Relaxed surfaces of CaGeO3 (P-1)

Miller indices refer to the conventional cell with roughly a = 7.3 Å, b = 7.5 Å, c = 8.1 Å, alpha = 103.4°, beta = 94.4°, gamma = 90.1°. A slab's termination, or an adsorbate's site, needn't be the most stable one. Unless it was free, the lattice is the bulk crystal's, which may come from another functional.

A (001) slab (12 Ca, 12 Ge and 36 O atoms), relaxed in r2SCAN:
60
Lattice="7.3006 0 0 -0.0157 7.5431 0 0 0 32.0553" pbc="T T F"
O 1.202 3.572 7.758
Ca 6.365 3.669 8.326
O 4.091 3.667 8.925
Ge 2.338 3.707 9.003
O 6.561 5.421 9.693
O 6.464 2.058 9.831
O 2.151 5.227 9.953
O 2.079 2.45 10.284
Ca 4.432 5.605 10.5
O 1.13 0.002 10.616
Ge 0.629 5.856 10.665
Ge 0.552 1.645 10.77
Ca 4.392 2.068 10.832
O 4.62 7.449 11.736
O 4.508 4.039 11.996
O 0.497 5.498 12.351
O 0.289 1.895 12.465
Ge 4.435 0.161 13.428
O 3.91 1.85 13.424
Ge 4.355 3.548 13.624
Ca 0.67 7.484 13.619
Ca 0.626 3.713 13.729
O 2.97 6.921 14.099
O 2.887 4.132 14.436
O 5.764 7.456 14.497
O 5.744 3.772 14.632
Ge 2.639 5.659 15.347
O 0.868 1.748 15.386
O 0.911 5.724 15.356
Ca 5.875 1.809 16.006
Ca 6.032 5.681 16.049
Ge 1.968 1.831 16.709
O 3.695 1.766 16.7
O 3.739 5.742 16.669
O 6.163 3.718 17.423
O 6.143 0.034 17.559
O 1.72 3.359 17.62
O 1.636 0.57 17.956
Ca 3.981 3.777 18.326
Ca 3.936 0.007 18.437
Ge 0.252 3.942 18.431
O 0.696 5.64 18.631
Ge 0.172 7.33 18.627
O 4.318 5.595 19.59
O 4.109 1.993 19.704
O 0.098 3.452 20.059
O 7.287 0.042 20.319
Ca 0.215 5.423 21.224
Ge 4.054 5.845 21.285
Ge 3.977 1.634 21.391
O 3.477 7.489 21.439
Ca 0.174 1.885 21.555
O 2.527 5.04 21.772
O 2.456 2.263 22.102
O 5.443 5.432 22.224
O 5.346 2.069 22.362
O 0.515 3.824 23.13
Ge 2.268 3.784 23.052
Ca 5.542 3.822 23.729
O 3.404 3.919 24.297
